Relaxed structures: Cmcm Nb2B3(010) on P42/mnm MnF2(100)

3 cells of Nb2B3(010) on 2 of MnF2(100), with [100] along [001]; the film is strained by +3.2% and −0.4% in the plane and −0.5% along its normal. The learned potential PET-MAD placed the film on the substrate, for up to three pairs of terminations. DFT then relaxed up to 6 Å on each side of the interface, with the rest of the substrate held and the rest of the film rigid, and the same atoms of each slab alone.

The interface (36 B, 32 F, 16 Mn and 24 Nb atoms), relaxed in r2SCAN+rVV10:
108
Lattice="3.2897 0 0 0 9.6708 0 0 0 51.2" pbc="T T F"
F 0 1.47 6.537
F 0 6.305 6.537
Mn 1.645 2.418 7.485
Mn 1.645 7.253 7.485
F 0 3.366 8.433
F 0 8.201 8.433
F 1.645 0.948 8.955
F 1.645 5.784 8.955
Mn 0 0 9.903
Mn 0 4.835 9.903
F 1.645 3.887 10.851
F 1.645 8.723 10.851
F 0 1.47 11.373
F 0 6.305 11.373
Mn 1.645 2.418 12.321
Mn 1.645 7.253 12.321
F 0 3.366 13.269
F 0 8.201 13.269
F 1.645 0.948 13.79
F 1.645 5.784 13.79
Mn 0 0 14.738
Mn 0 4.835 14.738
F 1.645 3.887 15.686
F 1.645 8.723 15.686
F 0 1.47 16.208
F 0 6.305 16.208
Mn 1.645 2.418 17.156
Mn 1.645 7.253 17.156
F 0 3.366 18.104
F 0 8.201 18.104
F 1.645 0.948 18.626
F 1.645 5.784 18.626
Mn 0 0 19.574
Mn 0 4.835 19.574
F 1.645 3.835 20.407
F 1.645 8.64 20.485
F 0 1.469 21.138
F 0 6.201 21.112
Mn 1.645 2.587 22.035
Mn 1.645 7.146 21.976
F 0 3.739 22.699
F 0 8.192 22.752
F 1.645 0.922 23.367
F 1.644 5.905 23.754
Mn 3.289 9.648 24.144
F 1.645 3.298 24.577
Mn 3.289 4.815 24.652
F 1.644 8.377 24.908
Nb 1.645 6.662 26.607
Nb 1.645 0.074 26.654
Nb 1.645 3.331 26.665
B 3.289 4.98 27.27
B 3.289 1.723 27.366
B 3.289 8.202 27.413
B 3.289 6.57 28.249
B 3.289 0.148 28.3
B 3.289 3.362 28.279
Nb 1.645 1.766 29.239
Nb 1.645 4.973 29.196
Nb 1.645 8.189 29.22
B 0 0.137 30.108
B 0 3.371 30.104
B 0 6.58 30.093
B 3.289 1.752 30.994
B 3.289 4.977 30.978
B 3.289 8.19 30.988
Nb 1.645 0.137 31.879
Nb 1.645 3.361 31.879
Nb 1.645 6.585 31.879
B 3.288 1.749 32.779
B 3.288 4.972 32.779
B 3.288 8.196 32.779
B 3.287 0.137 33.749
B 3.287 3.361 33.749
B 3.287 6.584 33.749
Nb 1.642 1.749 34.466
Nb 1.642 4.972 34.466
Nb 1.642 8.196 34.466
Nb 3.287 0.137 36.308
Nb 3.287 3.36 36.308
Nb 3.287 6.584 36.308
B 1.642 1.748 37.025
B 1.642 4.971 37.025
B 1.642 8.195 37.025
B 1.644 0.137 37.994
B 1.644 3.36 37.994
B 1.644 6.584 37.994
Nb 0 1.748 38.894
Nb 0 4.972 38.894
Nb 0 8.196 38.894
B 1.644 0.135 39.769
B 1.644 3.358 39.769
B 1.644 6.582 39.769
B 1.644 1.747 40.658
B 1.644 4.971 40.658
B 1.644 8.194 40.658
Nb 3.289 0.135 41.542
Nb 3.289 3.358 41.542
Nb 3.289 6.582 41.542
B 1.644 1.747 42.441
B 1.644 4.971 42.441
B 1.644 8.194 42.441
B 1.643 0.133 43.391
B 1.643 3.356 43.391
B 1.643 6.58 43.391
Nb 3.288 1.745 44.072
Nb 3.288 4.969 44.072
Nb 3.288 8.193 44.072

The strained slab of Cmcm Nb2B3(010) alone (36 B and 24 Nb atoms), relaxed in r2SCAN+rVV10:
60
Lattice="3.2897 0 0 0 9.6708 0 0 0 30.72" pbc="T T F"
Nb 1.653 0.353 6.633
Nb 1.653 3.576 6.633
Nb 1.653 6.8 6.633
B 0.008 1.965 7.321
B 0.008 5.188 7.321
B 0.008 8.412 7.321
B 0.008 0.353 8.231
B 0.008 3.577 8.231
B 0.008 6.8 8.231
Nb 1.653 1.965 9.179
Nb 1.653 5.189 9.179
Nb 1.653 8.412 9.179
B 0.009 0.353 10.07
B 0.009 3.577 10.07
B 0.009 6.8 10.07
B 0.008 1.965 10.954
B 0.008 5.188 10.954
B 0.008 8.412 10.954
Nb 1.654 0.353 11.852
Nb 1.654 3.577 11.852
Nb 1.654 6.8 11.852
B 0.008 1.965 12.753
B 0.008 5.188 12.753
B 0.008 8.412 12.753
B 0.006 0.353 13.723
B 0.006 3.576 13.723
B 0.006 6.8 13.723
Nb 1.651 1.965 14.44
Nb 1.651 5.188 14.44
Nb 1.651 8.412 14.44
Nb 0.006 0.353 16.282
Nb 0.006 3.576 16.282
Nb 0.006 6.8 16.282
B 1.651 1.963 16.998
B 1.651 5.187 16.998
B 1.651 8.411 16.998
B 1.653 0.352 17.968
B 1.653 3.576 17.968
B 1.653 6.8 17.968
Nb 0.009 1.964 18.867
Nb 0.009 5.188 18.867
Nb 0.009 8.412 18.867
B 1.653 0.351 19.743
B 1.653 3.574 19.743
B 1.653 6.798 19.743
B 1.653 1.963 20.632
B 1.653 5.187 20.632
B 1.653 8.41 20.632
Nb 0.008 0.351 21.516
Nb 0.008 3.574 21.516
Nb 0.008 6.798 21.516
B 1.653 1.963 22.415
B 1.653 5.186 22.415
B 1.653 8.41 22.415
B 1.651 0.348 23.364
B 1.651 3.572 23.364
B 1.651 6.796 23.364
Nb 0.007 1.961 24.046
Nb 0.007 5.185 24.046
Nb 0.007 8.408 24.046
